Relaxed structures from a DFT study of randomly placed Os atoms on Si sites in OsSi (Pm-3m); 6.1 per 100 lattice sites, or 12% of the Si sites

They can include metastable forms, forms that only their symmetry keeps from distorting, and reference structures, such as a clean host or a free molecule. Many lattices were held, and may come from another functional. Learned potentials proposed many of the starting structures, and made any amorphous part.

A periodic cell (119 Os and 93 Si atoms), relaxed in PBEsol with the lattice free:
212
Lattice="0.006 -11.8923 6.0047 2.9146 -5.9205 -11.9556 14.6425 2.9661 3.0029" pbc="T T T"
Os 4.156 -7.247 -10.483
Si 10.222 -4.472 -10.385
Os 2.911 -8.963 -8.908
Os 5.825 -8.791 -8.934
Os 5.824 -5.929 -8.885
Os 8.766 -5.932 -8.949
Os 11.713 -5.934 -8.785
Os 2.871 -5.966 -8.62
Os 4.708 -13.521 -7.483
Si 7.263 -4.454 -7.524
Si 10.29 -4.45 -7.494
Si 16.282 -4.236 -7.491
Si 4.244 -10.319 -7.39
Si 10.315 -10.312 -7.42
Si 7.338 -10.1 -7.353
Si 4.392 -7.427 -7.398
Si 7.302 -7.359 -7.445
Si 10.271 -7.409 -7.419
Si 13.195 -7.371 -7.391
Si 4.37 -4.419 -7.428
Si 13.182 -4.417 -7.413
Os 8.735 -2.937 -6.385
Os 8.776 -5.884 -6.055
Os 2.86 -14.778 -6.018
Os 2.896 -11.865 -5.97
Os 8.763 -11.47 -5.953
Os 2.875 -8.886 -5.972
Os 14.687 -8.878 -5.956
Os 5.84 -2.957 -5.998
Os 2.937 -2.942 -5.955
Os 11.677 -11.832 -5.918
Os 11.752 -8.863 -5.894
Os 5.835 -8.736 -5.93
Os 8.809 -8.698 -5.9
Os 2.89 -5.916 -5.888
Os 11.688 -5.896 -5.869
Os 14.65 -5.9 -5.928
Os 5.847 -5.848 -5.947
Os 14.574 -2.955 -5.897
Os 11.634 -2.942 -5.918
Os 5.734 -15.346 -5.834
Os 5.778 -11.568 -5.827
Os 7.261 -13.424 -4.824
Si 9.86 -13.351 -4.812
Si 4.58 -13.425 -4.685
Si 4.162 -16.626 -4.483
Si 13.205 -10.373 -4.456
Si 4.346 -7.371 -4.469
Si 13.197 -7.369 -4.459
Si 7.314 -7.306 -4.474
Si 4.401 -4.456 -4.473
Si 1.448 -4.444 -4.504
Os 7.564 -4.264 -4.516
Si 10.141 -1.568 -4.479
Si 13.15 -1.512 -4.453
Si 16.051 -1.404 -4.457
Si 7.308 -16.453 -4.359
Si 13.133 -13.326 -4.445
Si 4.323 -10.341 -4.428
Si 7.303 -10.311 -4.385
Si 10.291 -10.329 -4.399
Si 16.118 -10.328 -4.433
Si 10.259 -7.357 -4.415
Si 16.085 -7.434 -4.442
Si 16.042 -4.465 -4.392
Si 10.151 -4.408 -4.434
Si 13.114 -4.425 -4.437
Os 7.622 -1.747 -4.432
Os 8.815 -14.87 -3.14
Os 8.805 -11.891 -3.106
Os 2.901 -8.901 -3.084
Os 5.819 -14.874 -2.95
Os 14.648 -14.827 -3.02
Os 2.935 -11.888 -3.014
Os 11.778 -11.812 -2.96
Os 5.85 -8.869 -3
Os 8.774 -8.9 -2.962
Os 14.62 -8.894 -2.985
Os 11.722 -8.817 -2.963
Os 2.882 -5.939 -3.049
Os 5.846 -5.94 -2.972
Os 2.92 -3.013 -3.013
Os 5.83 -3.032 -2.957
Os 14.563 -2.966 -2.953
Os 11.769 -14.861 -2.875
Os 2.91 -14.819 -2.88
Os 14.642 -11.878 -2.947
Os 5.86 -11.837 -2.933
Os 8.754 -6.029 -2.885
Os 11.68 -5.869 -2.916
Os 14.609 -5.924 -2.945
Os 11.596 -2.923 -2.942
Os 8.698 -3.206 -2.557
Si 7.257 -13.366 -1.664
Si 10.294 -13.301 -1.618
Si 4.436 -7.427 -1.562
Si 1.423 -4.461 -1.568
Si 1.508 -1.566 -1.61
Os 9.949 -1.21 -1.553
Os 16.335 -13.557 -1.483
Si 13.247 -13.371 -1.461
Si 4.389 -13.334 -1.516
Si 16.117 -10.45 -1.455
Si 1.461 -10.438 -1.519
Si 4.404 -10.412 -1.527
Si 7.324 -10.376 -1.52
Si 13.145 -10.392 -1.478
Si 1.384 -7.442 -1.549
Si 7.322 -7.443 -1.466
Si 13.184 -7.384 -1.483
Si 16.103 -7.447 -1.487
Si 4.37 -4.483 -1.504
Si 13.144 -4.424 -1.458
Si 16.083 -4.432 -1.47
Si 4.464 -1.612 -1.488
Si 7.444 -1.455 -1.458
Si 13.085 -1.475 -1.493
Os 10.218 -10.399 -1.4
Si 10.263 -7.419 -1.442
Si 7.229 -4.58 -1.357
Si 10.307 -4.475 -1.317
Os 2.955 -8.91 -0.267
Os 2.942 -6.014 -0.284
Os 8.665 -11.967 -0.232
Os 2.912 -11.898 -0.052
Os 2.875 -3.071 -0.054
Os 3.004 -0.268 -0.117
Os 14.612 -0.026 -0.051
Os 5.829 -11.932 0.049
Os 11.756 -11.914 0.047
Os 14.64 -11.884 0.025
Os 5.856 -8.932 -0.043
Os 14.642 -8.909 -0.032
Os 8.747 -8.823 0.031
Os 11.762 -8.813 0.028
Os 5.869 -6.023 0.035
Os 14.622 -5.932 0.013
Os 5.833 -3.103 0.036
Os 14.608 -2.977 -0.008
Os 11.72 0.02 0.04
Os 8.783 -5.934 0.1
Os 11.717 -5.912 0.076
Os 11.699 -2.922 0.06
Os 5.954 -0.249 0.067
Os 8.808 -2.962 0.238
Os 8.838 -0.002 0.399
Si 4.305 -10.368 1.336
Si 7.233 -10.424 1.366
Si 10.368 -10.261 1.36
Si 13.184 1.469 1.411
Si 4.47 -13.401 1.514
Si 1.471 -13.331 1.457
Si 13.237 -10.366 1.505
Si 16.103 -10.403 1.502
Si 10.246 -7.363 1.547
Os 4.136 -4.708 1.485
Si 1.504 -4.47 1.516
Si 13.164 -4.421 1.527
Si 4.34 -1.587 1.483
Si 13.193 -1.526 1.537
Si 13.222 -7.386 1.562
Si 7.299 -4.447 1.565
Si 10.231 -4.445 1.593
Si 7.319 -1.562 1.628
Si 10.312 -1.494 1.61
Si 10.303 1.506 1.58
Os 1.7 -10.1 1.673
Si 7.173 -7.402 1.674
Os 4.096 -7.303 1.674
Si 1.721 -7.609 1.88
Os 8.918 -11.639 2.551
Os 3.044 -12.027 2.938
Os 5.929 -9.127 2.929
Os 14.659 -8.905 2.926
Os 8.828 -8.792 2.925
Os 14.654 -0.039 2.891
Os 6.032 -12.014 3.045
Os 14.634 -11.889 3.013
Os 11.739 -11.841 2.985
Os 11.714 -8.889 2.999
Os 0.1 -5.978 2.962
Os 11.707 -5.907 3.031
Os 14.627 -5.937 2.988
Os 14.666 -2.959 2.984
Os 5.848 -2.916 3.038
Os 8.778 -5.9 3.069
Os 5.885 -5.76 3.089
Os 8.808 -2.953 3.127
Os 11.727 -2.95 3.056
Os 11.76 0.04 3.065
Os 3.341 -9.243 3.386
Os 3.03 -5.681 3.456
Si 1.353 -10.357 4.276
Si 7.518 -10.469 4.412
Os 10.02 -10.544 4.542
Si 13.122 -10.386 4.461
Si 10.178 -7.449 4.53
Si 13.192 -7.45 4.453
Si 13.213 -4.411 4.47
Si 13.227 -1.471 4.515
Si 4.548 -10.82 4.569
Os 7.087 -7.49 4.636
Si 10.243 -4.464 4.555
Si 4.566 -7.369 4.705
Os 14.623 -8.948 5.795
Os 5.842 -9.37 5.926
Os 11.687 -8.914 5.992
Os 11.639 -5.931 6.001
Os 14.437 -5.92 6.005
Os 8.802 -8.888 6.157
Si 13.081 -7.377 7.467
Os 14.686 -8.911 8.559

A periodic cell (119 Os and 93 Si atoms), relaxed in PBEsol with the lattice free:
212
Lattice="-2.9177 6.059 -11.7356 2.9194 -12.055 -5.8362 -14.7243 -3.0554 0.0208" pbc="T T T"
Os -14.714 -9.028 -17.489
Si -4.369 -4.559 -16.228
Si -4.461 -7.489 -16.086
Si -1.457 -4.497 -16.108
Si -13.114 -7.546 -15.852
Si -10.397 -7.351 -15.939
Si -7.522 -7.625 -15.647
Os -2.952 -6.002 -14.666
Os -11.765 -5.699 -14.663
Os -5.79 -3.388 -14.672
Os -14.704 -3.019 -14.67
Os -2.925 -2.993 -14.677
Os -11.727 -2.867 -14.686
Os -8.725 -2.881 -14.723
Os -11.74 -9.446 -14.582
Os -5.934 -6.18 -14.619
Os -14.708 -6.04 -14.636
Os 0.001 -6.045 -14.608
Os -8.898 -5.743 -14.632
Os -8.927 -9.415 -14.459
Os -4.703 -1.424 -13.411
Si -13.215 -1.511 -13.271
Si -7.211 -1.448 -13.283
Os -12.843 -7.587 -13.206
Si -4.34 -4.568 -13.154
Si -13.304 -4.47 -13.192
Si -7.321 -4.505 -13.194
Si -1.366 -4.503 -13.188
Si -10.269 -4.23 -13.206
Si -16.153 -1.531 -13.166
Si -1.49 -1.502 -13.211
Si -13.338 -10.677 -13.132
Os -7.738 -7.586 -13.083
Si -4.526 -7.585 -13.127
Si -1.492 -7.519 -13.132
Si -4.289 1.577 -13.086
Si -10.302 -7.598 -13.028
Os -10.378 -1.148 -13.024
Si -10.477 1.309 -12.97
Os -11.747 -5.708 -11.757
Os -2.902 -3.006 -11.769
Os -8.667 -2.828 -11.781
Os -11.772 -9.513 -11.677
Os -0.06 -9.064 -11.65
Os -14.683 -6.047 -11.726
Os -5.89 -6.007 -11.722
Os -2.924 -6.019 -11.742
Os 0.026 -6.021 -11.706
Os -8.861 -5.628 -11.731
Os -14.714 -3.061 -11.723
Os -5.79 -3.097 -11.687
Os -11.763 -2.986 -11.693
Os -14.82 -0.092 -11.692
Os -8.446 0.047 -11.697
Os -2.876 0.007 -11.74
Os -14.743 3.078 -11.654
Os -2.935 3.065 -11.666
Os -8.809 -9.567 -11.603
Os -5.9 -9.125 -11.633
Os -2.975 -9.028 -11.58
Os -5.727 0.18 -11.624
Os -8.887 3.119 -11.572
Os -5.813 3.106 -11.595
Os -12.082 -0.332 -11.414
Os -11.856 3.394 -11.445
Si -12.915 -7.585 -10.583
Os -10.288 -7.595 -10.614
Si -7.707 -7.574 -10.556
Os -10.479 1.34 -10.495
Si -13.189 1.561 -10.409
Si -4.435 -7.387 -10.319
Si -4.372 -4.458 -10.251
Si -1.406 -4.481 -10.288
Si -7.24 -1.461 -10.251
Si -4.373 -1.46 -10.321
Si -1.451 -1.519 -10.295
Si -10.135 -1.444 -10.337
Si -13.288 -10.634 -10.184
Si -4.43 -10.531 -10.164
Si -1.447 -7.458 -10.246
Si -13.268 -4.565 -10.244
Si -10.327 -4.456 -10.179
Si -7.349 -4.445 -10.246
Si -16.172 1.422 -10.217
Si -1.5 1.472 -10.244
Si -7.34 1.606 -10.175
Si -4.397 1.577 -10.181
Si -4.383 4.586 -10.211
Si -10.316 -10.72 -10.101
Si -7.262 -10.629 -10.065
Si -13.362 -1.72 -10.097
Os -8.825 -6.008 -8.869
Os -11.781 -9.128 -8.792
Os -8.906 -8.974 -8.754
Os -5.951 -8.574 -8.803
Os -11.782 -6.102 -8.828
Os 0.01 -6.032 -8.769
Os -5.855 -5.789 -8.794
Os -2.911 -5.821 -8.834
Os -14.761 -3.153 -8.769
Os -8.84 -3 -8.831
Os -0.001 -3.014 -8.797
Os -5.879 -2.867 -8.81
Os -2.946 -2.904 -8.824
Os -8.792 -0.05 -8.767
Os -2.952 0.048 -8.771
Os -2.957 3.018 -8.75
Os -8.899 -12.19 -8.704
Os -11.806 -12.143 -8.732
Os 0.003 -8.965 -8.733
Os -2.979 -8.619 -8.688
Os -11.817 -3.148 -8.741
Os -14.757 -0.235 -8.745
Os -11.749 -0.245 -8.689
Os -5.877 0.082 -8.711
Os -8.827 2.901 -8.696
Os -5.888 3.078 -8.698
Os -1.784 -10.64 -7.657
Os -4.536 -10.491 -7.74
Os -7.171 -10.496 -7.585
Si -13.246 -7.605 -7.378
Si -10.342 -7.548 -7.417
Si -10.315 -4.603 -7.375
Si -7.37 -4.492 -7.392
Si -1.419 -4.473 -7.378
Si -4.411 -4.418 -7.368
Si -13.247 -10.594 -7.292
Si -10.27 -10.564 -7.3
Si -7.406 -7.44 -7.319
Si -4.408 -7.316 -7.289
Si -13.24 -4.622 -7.339
Si -13.272 -1.655 -7.269
Si -10.308 -1.582 -7.306
Si -7.364 -1.479 -7.335
Si -1.469 -1.538 -7.343
Si -4.415 -1.442 -7.284
Si -13.247 1.165 -7.275
Si -10.233 1.355 -7.345
Si -4.439 1.531 -7.26
Si -1.503 1.453 -7.294
Si -10.355 -13.596 -7.23
Si 1.413 -10.497 -7.234
Si -1.446 -7.444 -7.221
Si -7.341 1.508 -7.237
Os -8.831 -6.009 -5.996
Os -3.015 -12.105 -5.858
Os -0.057 -12.071 -5.884
Os -2.991 -9.172 -5.864
Os -11.773 -9.092 -5.867
Os -8.821 -9.015 -5.876
Os -5.847 -8.863 -5.903
Os -11.772 -6.135 -5.884
Os -2.894 -5.813 -5.93
Os -8.857 -3.056 -5.943
Os -2.885 -2.953 -5.909
Os 0.047 -3.039 -5.867
Os -5.923 -2.948 -5.921
Os -11.805 -12.083 -5.819
Os -8.853 -12.034 -5.833
Os -5.928 -11.93 -5.836
Os -0.068 -9.037 -5.843
Os 0.026 -6.012 -5.831
Os -5.846 -5.894 -5.85
Os -14.729 -3.162 -5.846
Os -11.787 -3.204 -5.834
Os -14.755 -0.257 -5.819
Os -11.805 -0.302 -5.79
Os -8.861 -0.051 -5.802
Os -5.927 0.037 -5.752
Os -2.997 0.004 -5.813
Si -4.473 -10.586 -4.452
Si -7.356 -10.424 -4.501
Si -10.298 -7.571 -4.465
Si -7.457 -4.574 -4.499
Si -7.446 -1.603 -4.51
Si -1.437 -1.463 -4.453
Si -10.323 -10.533 -4.415
Si -13.198 -7.571 -4.389
Si 1.417 -7.558 -4.411
Si -7.284 -7.528 -4.392
Si -4.294 -7.428 -4.398
Si -10.39 -4.582 -4.39
Si -1.337 -4.426 -4.437
Si -10.37 -1.664 -4.4
Si -13.261 -1.648 -4.357
Si -1.46 1.502 -4.365
Si -13.243 -4.588 -4.347
Si -4.508 -4.263 -4.298
Si -4.445 1.434 -4.281
Os -1.795 -7.52 -4.224
Os -4.427 -1.701 -4.132
Os -8.841 -6.07 -3.206
Os -5.726 -6.075 -2.969
Os -2.844 -5.525 -2.969
Os -9.01 -3.122 -3.041
Os -11.698 -6.078 -2.904
Os 0.014 -6.017 -2.926
Os -6.324 -3.244 -2.908
Os -14.658 -3.071 -2.873
Os -11.827 -3.093 -2.855
Os 0.166 -3.04 -2.906
Os -8.899 -0.394 -2.858
Os -2.732 0.06 -2.931
Os -2.593 -2.794 -2.787
Os -6.095 -0.466 -2.823
Os -4.478 -4.185 -1.557
Si -4.355 -1.566 -1.484
Si -13.167 -4.575 -1.395
Si -10.386 -1.628 -1.4
Si -1.329 -1.403 -1.366
Si -7.478 -1.603 -1.281
Os -10.034 -4.649 -1.247

A periodic cell (119 Os and 93 Si atoms), relaxed in PBEsol with the lattice free:
212
Lattice="0.0123 -5.8395 12.1885 -8.7593 8.7663 6.0885 -11.6677 -8.7484 -3.054" pbc="T T T"
Si -12.988 -7.105 -1.632
Si -10.143 -7.253 -1.453
Os -11.717 -8.68 -0.242
Os -14.694 -5.854 -0.128
Os -8.78 -5.752 0.183
Os -8.813 -2.868 0.335
Os -11.666 -5.807 0.435
Os -5.883 -2.931 0.441
Si -1.416 -1.451 1.417
Si -16.01 -4.457 1.528
Si -13.157 -1.441 1.517
Si -4.385 -1.435 1.538
Os -13.294 -7.449 1.598
Si -10.28 -7.383 1.621
Si -13.225 -4.415 1.625
Si -4.309 -4.402 1.615
Si -10.261 -1.386 1.617
Si -7.383 -1.394 1.642
Si -7.372 -4.386 1.747
Si -10.231 -4.345 1.735
Os -2.882 0.081 2.71
Os -14.655 0.031 2.916
Os -8.794 -8.738 3.004
Os -17.49 -2.92 2.977
Os -14.584 -2.902 3.042
Os -2.888 -2.879 2.97
Os -5.824 0.033 2.964
Os -11.723 0.057 3.016
Os -8.813 2.944 3.039
Os -5.874 2.898 3.038
Os -11.678 -2.878 3.121
Os -8.764 0.039 3.092
Os -8.772 -5.82 3.167
Os -5.839 -5.807 3.18
Os -5.82 -2.855 3.231
Os -17.509 -0.028 3.191
Os -11.717 -8.731 3.304
Os -14.581 -5.842 3.315
Os -11.695 -5.83 3.285
Os -8.746 -2.886 3.25
Si -10.217 -10.239 4.472
Si -7.281 -7.315 4.532
Si -18.952 -1.443 4.523
Si -13.163 -1.391 4.534
Si -10.255 1.482 4.546
Si -13.34 1.665 4.524
Os -15.846 1.778 4.549
Si -10.205 -7.274 4.643
Si -16.057 -4.318 4.578
Si -13.114 -4.333 4.646
Si -4.37 -4.25 4.596
Si -16.011 -1.401 4.57
Si -10.227 -1.425 4.597
Os -4.154 -1.233 4.606
Os -1.596 -1.225 4.596
Os -4.177 1.311 4.643
Si -7.225 1.448 4.587
Si -10.224 4.318 4.614
Si -7.259 4.375 4.555
Os -13.514 4.49 4.556
Si -13.085 -10.271 4.712
Si -10.213 -4.356 4.653
Si -7.261 -4.353 4.657
Si -7.213 -1.405 4.66
Si -13.085 -7.262 4.783
Os -11.674 -11.787 5.892
Os -8.739 -8.762 5.94
Os -17.518 -2.883 5.982
Os -14.579 -2.885 6.027
Os -11.679 0.009 5.994
Os -11.714 2.917 6.031
Os -8.738 -5.833 6.13
Os -5.825 -5.842 6.091
Os -11.652 -2.921 6.109
Os -14.602 0.006 6.085
Os -8.73 0.023 6.066
Os -17.532 0.05 6.105
Os -8.741 2.932 6.07
Os -5.817 2.899 6.105
Os -8.733 5.855 6.093
Os -11.609 -8.8 6.21
Os -14.575 -5.8 6.212
Os -11.641 -5.847 6.218
Os -8.719 -2.908 6.194
Os -5.779 -2.899 6.182
Os -11.712 5.812 6.2
Os -14.569 -8.733 6.292
Os -2.884 -2.837 6.265
Os -5.808 -0.008 6.313
Os -14.618 2.962 6.465
Os -2.908 0.004 6.561
Si -10.062 -10.41 7.424
Si -7.304 -7.287 7.508
Si -4.112 -7.134 7.547
Si -13.116 -1.454 7.534
Si -16.077 -1.441 7.53
Si -10.23 1.472 7.52
Si -10.165 -7.314 7.619
Os -4.124 -4.627 7.639
Si -1.587 -4.603 7.605
Si -16.059 -4.363 7.567
Si -13.093 -4.388 7.633
Si -7.213 -4.386 7.627
Si -19.073 -1.377 7.566
Si -10.208 -1.437 7.557
Si -16.142 1.457 7.627
Si -13.097 1.46 7.58
Si -7.301 1.478 7.622
Si -10.175 4.369 7.558
Si -7.26 4.399 7.579
Si -13.152 -10.147 7.662
Si -16.027 -7.303 7.671
Si -13.086 -7.305 7.691
Si -10.17 -4.387 7.657
Si -7.283 -1.489 7.663
Si -4.401 -1.551 7.766
Si -4.409 1.497 7.769
Os -5.657 -8.678 8.634
Os -11.682 -11.631 8.77
Os -8.704 -8.809 8.844
Os -17.519 -2.89 8.917
Os -11.679 -0.001 8.929
Os -17.507 -5.836 9.015
Os -14.58 -2.915 8.974
Os -14.614 0.014 8.987
Os -11.627 2.935 8.965
Os -11.653 -2.924 9.083
Os -8.735 -0.005 9.054
Os -5.837 2.938 9.113
Os -8.727 2.953 9.076
Os -8.773 5.9 9.061
Os -14.551 -8.762 9.231
Os -11.597 -8.721 9.165
Os -8.721 -5.895 9.152
Os -14.567 -5.848 9.151
Os -11.628 -5.848 9.174
Os -5.882 -5.827 9.24
Os -8.733 -2.954 9.17
Os -5.824 -2.95 9.194
Os -5.834 -0.003 9.243
Os -2.93 -2.911 9.289
Os -8.84 -11.521 9.462
Os -2.914 -5.922 9.456
Si -19.043 -4.433 10.54
Si -16.009 -4.393 10.505
Si -13.162 -1.478 10.496
Si -10.166 -1.506 10.547
Si -16.003 -1.425 10.495
Si -13.156 1.458 10.492
Si -10.128 1.477 10.486
Os -7.202 -7.676 10.636
Si -16.009 -7.342 10.64
Si -13.115 -4.424 10.595
Si -10.192 -4.43 10.646
Si -1.412 -4.413 10.622
Si -7.269 1.484 10.624
Si -7.325 4.421 10.61
Si -10.215 4.497 10.572
Os -12.843 -10.459 10.703
Si -7.17 -10.163 10.739
Os -4.643 -7.55 10.733
Si -13.072 -7.383 10.707
Si -10.07 -7.408 10.692
Si -7.335 -4.431 10.696
Si -4.418 -4.414 10.714
Si -7.28 -1.488 10.653
Si -4.382 -1.464 10.722
Si -10.347 -10.254 10.825
Os -17.489 -2.915 11.744
Os -11.61 0.007 11.722
Os -11.646 2.93 11.76
Os -17.528 -5.884 11.897
Os -14.575 -2.951 11.914
Os -14.573 -0.011 11.922
Os -11.658 -2.939 12.027
Os -8.741 0.012 12.022
Os -8.774 2.927 12.102
Os -8.785 5.859 12.081
Os -14.57 -8.796 12.216
Os -14.631 -5.858 12.158
Os -5.916 -5.855 12.249
Os -2.945 -5.857 12.186
Os -11.685 -5.838 12.187
Os -8.773 -5.823 12.207
Os -8.776 -2.885 12.192
Os -5.874 -2.938 12.197
Os -2.959 -2.899 12.162
Os -5.839 -0.017 12.22
Os -11.667 -8.732 12.335
Si -16.05 -1.473 13.424
Si -12.89 -1.348 13.518
Si -13.13 -4.36 13.585
Si -16.123 -4.347 13.596
Si -4.431 -4.338 13.627
Si -16.038 -7.314 13.666
Si -10.255 -4.306 13.69
Si -7.371 -4.324 13.727
Os -18.565 -4.205 13.685
Si -7.353 -1.435 13.717
Si -4.368 -1.432 13.715
Os -10.405 -1.234 13.667
Os -10.461 1.31 13.67
Si -7.384 1.42 13.665
Os -14.595 -2.821 14.753
Os -20.361 -5.763 15.139
Os -5.829 -0.011 15.238
Os -8.763 2.881 15.216
Os -11.715 -2.901 15.277
Os -8.736 -0.006 15.296
Os -11.563 0.012 15.585
Si -7.198 1.59 16.722
Si -10.112 1.485 16.863

A periodic cell (106 Os and 106 Si atoms), relaxed in PBEsol with the lattice free:
212
Lattice="-0.0014 -11.7483 5.8758 2.9385 -5.8748 -11.7537 14.6913 2.9386 2.9375" pbc="T T T"
Si 4.407 -7.344 -10.284
Os 2.938 -8.812 -8.817
Os 5.876 -8.811 -8.817
Os 2.938 -5.874 -8.817
Os 5.877 -5.874 -8.816
Os 8.815 -5.873 -8.817
Os 11.753 -5.873 -8.817
Si 4.407 -13.218 -7.346
Si 4.407 -10.281 -7.346
Si 7.345 -10.281 -7.346
Si 4.407 -7.344 -7.346
Si 7.345 -7.344 -7.346
Si 10.284 -7.343 -7.346
Si 13.222 -7.343 -7.346
Si 4.407 -4.407 -7.345
Si 7.346 -4.406 -7.345
Si 10.284 -4.406 -7.346
Si 13.222 -4.406 -7.346
Si 16.161 -4.406 -7.347
Os 2.937 -14.685 -5.879
Os 5.875 -14.685 -5.878
Os 2.937 -11.748 -5.878
Os 5.876 -11.748 -5.878
Os 8.814 -11.747 -5.878
Os 11.752 -11.747 -5.879
Os 2.938 -8.811 -5.878
Os 5.876 -8.811 -5.878
Os 8.814 -8.81 -5.878
Os 11.752 -8.81 -5.879
Os 14.691 -8.81 -5.879
Os 2.938 -5.874 -5.878
Os 5.876 -5.874 -5.878
Os 8.814 -5.873 -5.878
Os 11.753 -5.873 -5.879
Os 14.691 -5.873 -5.879
Os 2.938 -2.937 -5.878
Os 5.877 -2.936 -5.878
Os 8.815 -2.936 -5.878
Os 11.753 -2.936 -5.879
Os 14.691 -2.936 -5.879
Si 4.406 -16.155 -4.408
Si 7.344 -16.155 -4.408
Si 4.406 -13.218 -4.407
Si 7.345 -13.217 -4.407
Si 10.283 -13.217 -4.408
Si 13.221 -13.217 -4.408
Si 4.407 -10.281 -4.407
Si 7.345 -10.28 -4.407
Si 10.283 -10.28 -4.408
Si 13.221 -10.28 -4.408
Si 16.16 -10.28 -4.408
Si 4.407 -7.344 -4.408
Si 7.345 -7.343 -4.407
Si 10.283 -7.343 -4.408
Si 13.222 -7.343 -4.408
Si 16.16 -7.343 -4.408
Si 1.469 -4.407 -4.407
Si 4.407 -4.407 -4.407
Si 7.345 -4.406 -4.407
Si 10.284 -4.406 -4.408
Si 13.222 -4.406 -4.408
Si 16.16 -4.406 -4.408
Si 10.284 -1.469 -4.407
Si 13.222 -1.468 -4.408
Si 16.161 -1.468 -4.408
Os 2.937 -14.685 -2.94
Os 5.875 -14.685 -2.94
Os 8.813 -14.684 -2.94
Os 11.752 -14.684 -2.941
Os 14.69 -14.684 -2.941
Os 2.937 -11.748 -2.94
Os 5.876 -11.748 -2.94
Os 8.814 -11.747 -2.94
Os 11.752 -11.747 -2.941
Os 14.69 -11.747 -2.941
Os 2.938 -8.811 -2.94
Os 5.876 -8.811 -2.94
Os 8.814 -8.81 -2.94
Os 11.752 -8.81 -2.94
Os 14.691 -8.81 -2.941
Os 2.938 -5.874 -2.94
Os 5.876 -5.873 -2.94
Os 8.814 -5.873 -2.94
Os 11.753 -5.873 -2.94
Os 14.691 -5.873 -2.941
Os 2.938 -2.937 -2.94
Os 5.876 -2.936 -2.94
Os 8.815 -2.936 -2.94
Os 11.753 -2.936 -2.94
Os 14.691 -2.936 -2.941
Si 4.406 -13.218 -1.469
Si 7.345 -13.217 -1.469
Si 10.283 -13.217 -1.47
Si 13.221 -13.217 -1.47
Si 16.159 -13.217 -1.47
Si 1.468 -10.281 -1.469
Si 4.407 -10.28 -1.469
Si 7.345 -10.28 -1.469
Si 10.283 -10.28 -1.469
Si 13.221 -10.28 -1.47
Si 16.159 -10.28 -1.47
Si 1.469 -7.344 -1.469
Si 4.407 -7.343 -1.469
Si 7.345 -7.343 -1.469
Si 10.283 -7.343 -1.469
Si 13.222 -7.343 -1.47
Si 16.16 -7.342 -1.47
Si 1.469 -4.407 -1.469
Si 4.407 -4.406 -1.469
Si 7.345 -4.406 -1.469
Si 10.284 -4.406 -1.469
Si 13.222 -4.405 -1.47
Si 16.16 -4.405 -1.47
Si 1.469 -1.469 -1.469
Si 4.407 -1.469 -1.469
Si 7.346 -1.469 -1.469
Si 10.284 -1.468 -1.469
Si 13.222 -1.468 -1.47
Os 2.937 -11.748 -0.002
Os 5.875 -11.747 -0.002
Os 8.814 -11.747 -0.002
Os 11.752 -11.747 -0.002
Os 14.69 -11.747 -0.003
Os 2.937 -8.811 -0.001
Os 5.876 -8.81 -0.001
Os 8.814 -8.81 -0.002
Os 11.752 -8.809 -0.002
Os 14.69 -8.81 -0.002
Os 2.938 -5.874 -0.001
Os 5.876 -5.873 -0.001
Os 8.814 -5.873 -0.002
Os 11.753 -5.873 -0.002
Os 14.691 -5.873 -0.002
Os 2.938 -2.936 -0.001
Os 5.876 -2.936 -0.001
Os 8.814 -2.936 -0.002
Os 11.753 -2.935 -0.002
Os 14.691 -2.936 -0.002
Os 0 0 -0.001
Os 2.938 0.001 -0.001
Os 5.876 0.001 -0.001
Os 8.815 0.002 -0.001
Os 11.753 0.002 -0.002
Os 14.691 0.002 -0.002
Si 1.468 -13.218 1.469
Si 4.406 -13.217 1.469
Si 7.344 -13.217 1.469
Si 1.468 -10.28 1.469
Si 4.406 -10.28 1.469
Si 7.344 -10.28 1.469
Si 10.283 -10.279 1.469
Si 13.221 -10.279 1.468
Si 16.159 -10.279 1.468
Si 1.468 -7.343 1.469
Si 4.407 -7.343 1.47
Si 7.345 -7.343 1.469
Si 10.283 -7.342 1.469
Si 13.222 -7.342 1.469
Si 1.469 -4.407 1.469
Si 4.407 -4.406 1.47
Si 7.345 -4.406 1.469
Si 10.283 -4.405 1.469
Si 13.222 -4.405 1.469
Si 4.407 -1.469 1.47
Si 7.345 -1.468 1.469
Si 10.284 -1.468 1.469
Si 13.222 -1.468 1.469
Si 7.346 1.469 1.47
Si 10.284 1.469 1.469
Si 13.222 1.469 1.469
Os 2.937 -11.748 2.937
Os 5.875 -11.747 2.937
Os 8.813 -11.747 2.936
Os 11.752 -11.747 2.936
Os 14.69 -11.747 2.935
Os 2.937 -8.81 2.937
Os 5.875 -8.81 2.937
Os 8.814 -8.81 2.937
Os 11.752 -8.809 2.936
Os 14.69 -8.809 2.936
Os -0.001 -5.874 2.937
Os 2.937 -5.873 2.937
Os 5.876 -5.873 2.937
Os 8.814 -5.873 2.937
Os 11.752 -5.872 2.936
Os 14.69 -5.872 2.936
Os 5.876 -2.936 2.937
Os 8.814 -2.935 2.937
Os 11.752 -2.935 2.936
Os 14.691 -2.935 2.936
Os 11.753 0.002 2.936
Os 14.691 0.002 2.936
Si 1.468 -10.28 4.408
Si 4.406 -10.28 4.408
Si 7.344 -10.28 4.407
Si 10.283 -10.279 4.407
Si 13.221 -10.279 4.406
Si 4.406 -7.343 4.408
Si 7.345 -7.342 4.408
Si 10.283 -7.342 4.407
Si 13.221 -7.342 4.407
Si 7.345 -4.405 4.408
Si 10.283 -4.405 4.407
Si 13.221 -4.405 4.407
Si 13.222 -1.468 4.407
Os 5.875 -8.81 5.875
Os 8.813 -8.809 5.875
Os 11.752 -8.809 5.874
Os 14.69 -8.809 5.874
Os 11.752 -5.872 5.874
Os 14.69 -5.872 5.874
Si 13.221 -7.342 7.345
